Relaxed crystal structures

KZr2V3O12 (R-3c), relaxed in r2SCAN:
{"group": "R-3c", "cell": {"a": 9.277, "c": 24.571}, "sites": [["K", "6b", 0, 0, 0], ["Zr", "12c", 0, 0, 0.1462], ["V", "18e", 0.2862, 0, 0.25], ["O", "36f", 0.1659, -0.0327, 0.1939], ["O", "36f", 0.1884, 0.1629, 0.093]]}

CrZr2V2O12 (Pbcn), relaxed in r2SCAN:
{"group": "Pbcn", "cell": {"a": 13.053, "b": 9.428, "c": 9.481}, "sites": [["Zr", "8d", 0.3817, 0.2573, 0.4668], ["Cr", "4c", 0, 0.4744, 0.25], ["V", "8d", 0.3547, 0.3929, 0.1167], ["O", "8d", 0.1368, 0.0728, 0.0935], ["O", "8d", 0.0589, 0.3743, 0.1347], ["O", "8d", 0.2579, 0.3281, 0.0152], ["O", "8d", 0.4163, 0.0746, 0.331], ["O", "8d", 0.4662, 0.315, 0.07], ["O", "8d", 0.3315, 0.3573, 0.2906]]}

Cr2Zr2SiO12 (Pbcn), relaxed in r2SCAN:
{"group": "Pbcn", "cell": {"a": 12.962, "b": 9.245, "c": 9.32}, "sites": [["Zr", "8d", 0.3854, 0.2268, 0.4678], ["Si", "4c", 0, 0.4701, 0.25], ["Cr", "8d", 0.3564, 0.3984, 0.1153], ["O", "8d", 0.1465, 0.0726, 0.0908], ["O", "8d", 0.0608, 0.3682, 0.1369], ["O", "8d", 0.2702, 0.3214, 0.009], ["O", "8d", 0.4176, 0.0733, 0.3318], ["O", "8d", 0.4713, 0.3369, 0.0755], ["O", "8d", 0.3304, 0.3628, 0.2825]]}

Cr2Zr2SiO12 (Pbcn), relaxed in BEEF-vdW:
{"group": "Pbcn", "cell": {"a": 13.159, "b": 9.344, "c": 9.403}, "sites": [["Zr", "8d", 0.3863, 0.2256, 0.4701], ["Si", "4c", 0, 0.4701, 0.25], ["Cr", "8d", 0.3564, 0.3972, 0.1132], ["O", "8d", 0.1455, 0.0718, 0.0909], ["O", "8d", 0.063, 0.3683, 0.1402], ["O", "8d", 0.2683, 0.3226, 0.0078], ["O", "8d", 0.4202, 0.0725, 0.336], ["O", "8d", 0.4695, 0.3338, 0.0696], ["O", "8d", 0.3327, 0.3601, 0.2808]]}

Cr2Zr2GeO12 (Pbcn), relaxed in r2SCAN:
{"group": "Pbcn", "cell": {"a": 12.923, "b": 9.342, "c": 9.463}, "sites": [["Zr", "8d", 0.3812, 0.2328, 0.4629], ["Ge", "4c", 0, 0.4677, 0.25], ["Cr", "8d", 0.3568, 0.3962, 0.1142], ["O", "8d", 0.1488, 0.0673, 0.083], ["O", "8d", 0.0627, 0.3588, 0.1288], ["O", "8d", 0.2747, 0.3125, 0.0084], ["O", "8d", 0.409, 0.0781, 0.3304], ["O", "8d", 0.4741, 0.3382, 0.0829], ["O", "8d", 0.3273, 0.3662, 0.2789]]}

CrZrO5 (Pnma), relaxed in r2SCAN:
{"group": "Pnma", "cell": {"a": 12.18, "b": 5.728, "c": 7.214}, "sites": [["Zr", "4c", 0.0576, 0.25, 0.1523], ["Cr", "4c", 0.1537, 0.75, 0.4711], ["O", "4a", 0, 0, 0], ["O", "8d", 0.129, 0.5167, 0.35], ["O", "4c", 0.9246, 0.25, 0.3431], ["O", "4c", 0.2164, 0.25, 0.0355]]}

Cr2Zr2SiO12 (C2/c), relaxed in r2SCAN:
{"group": "C2/c", "cell": {"a": 16.121, "b": 9.214, "c": 9.501, "beta": 124.13}, "sites": [["Zr", "8f", 0.1066, 0.2274, 0.0769], ["Si", "4e", 0, 0.0299, 0.25], ["Cr", "8f", 0.3596, 0.1037, 0.248], ["O", "8f", 0.1443, 0.4299, 0.224], ["O", "8f", 0.4276, 0.4268, 0.0872], ["O", "8f", 0.261, 0.183, 0.2266], ["O", "8f", 0.3584, 0.1301, 0.0781], ["O", "8f", 0.4618, 0.1723, 0.4136], ["O", "8f", 0.0679, 0.1317, 0.2132]]}

CrZr2O4(AsO4)2 (Pbcn), relaxed in r2SCAN:
{"group": "Pbcn", "cell": {"a": 12.785, "b": 9.352, "c": 9.401}, "sites": [["Zr", "8d", 0.3796, 0.2599, 0.4642], ["Cr", "4c", 0, 0.4735, 0.25], ["As", "8d", 0.3538, 0.3945, 0.1175], ["O", "8d", 0.1422, 0.0726, 0.0973], ["O", "8d", 0.058, 0.3729, 0.1313], ["O", "8d", 0.2625, 0.3266, 0.0099], ["O", "8d", 0.4133, 0.0751, 0.328], ["O", "8d", 0.4697, 0.3224, 0.0774], ["O", "8d", 0.3239, 0.3595, 0.2878]]}

Cr2Zr2TiO12 (Pbcn), relaxed in r2SCAN:
{"group": "Pbcn", "cell": {"a": 12.863, "b": 9.42, "c": 9.589}, "sites": [["Zr", "8d", 0.3787, 0.2373, 0.4584], ["Ti", "4c", 0, 0.4655, 0.25], ["Cr", "8d", 0.3566, 0.3955, 0.1129], ["O", "8d", 0.1516, 0.064, 0.0776], ["O", "8d", 0.0631, 0.3539, 0.1219], ["O", "8d", 0.2773, 0.3073, 0.008], ["O", "8d", 0.4045, 0.0813, 0.3288], ["O", "8d", 0.4759, 0.341, 0.0868], ["O", "8d", 0.3248, 0.3687, 0.2751]]}

Cr2Zr2SnO12 (Pbcn), relaxed in r2SCAN:
{"group": "Pbcn", "cell": {"a": 12.826, "b": 9.521, "c": 9.69}, "sites": [["Zr", "8d", 0.3736, 0.2436, 0.4549], ["Sn", "4c", 0, 0.4619, 0.25], ["Cr", "8d", 0.3575, 0.3915, 0.1098], ["O", "8d", 0.1547, 0.056, 0.0679], ["O", "8d", 0.0686, 0.3414, 0.1185], ["O", "8d", 0.2837, 0.2959, 0.0055], ["O", "8d", 0.3977, 0.0862, 0.3315], ["O", "8d", 0.4791, 0.3428, 0.0921], ["O", "8d", 0.3217, 0.3693, 0.2698]]}

Cr2Zr2TiO12 (C2/c), relaxed in r2SCAN:
{"group": "C2/c", "cell": {"a": 16.358, "b": 9.351, "c": 9.836, "beta": 125.13}, "sites": [["Zr", "8f", 0.1118, 0.2384, 0.0742], ["Ti", "4e", 0, 0.0352, 0.25], ["Cr", "8f", 0.36, 0.1063, 0.2473], ["O", "8f", 0.149, 0.4385, 0.2187], ["O", "8f", 0.4164, 0.4195, 0.0771], ["O", "8f", 0.2666, 0.1971, 0.2267], ["O", "8f", 0.3556, 0.1213, 0.0788], ["O", "8f", 0.466, 0.1706, 0.4058], ["O", "8f", 0.072, 0.1464, 0.204]]}

Cr2Zr2TiO12 (P-1), relaxed in r2SCAN:
{"group": "P-1", "cell": {"a": 6.235, "b": 6.509, "c": 7.371, "alpha": 77.69, "beta": 75.17, "gamma": 121.69}, "sites": [["Ti", "1a", 0, 0, 0], ["Zr", "2i", 0.2548, 0.5505, 0.055], ["Cr", "2i", 0.1757, 0.8841, 0.3742], ["O", "2i", 0.9093, 0.2538, 0.0206], ["O", "2i", 0.6494, 0.6983, 0.0425], ["O", "2i", 0.9425, 0.8595, 0.2936], ["O", "2i", 0.2922, 0.7464, 0.2675], ["O", "2i", 0.4491, 0.1974, 0.2803], ["O", "2i", 0.0341, 0.7463, 0.6276]]}
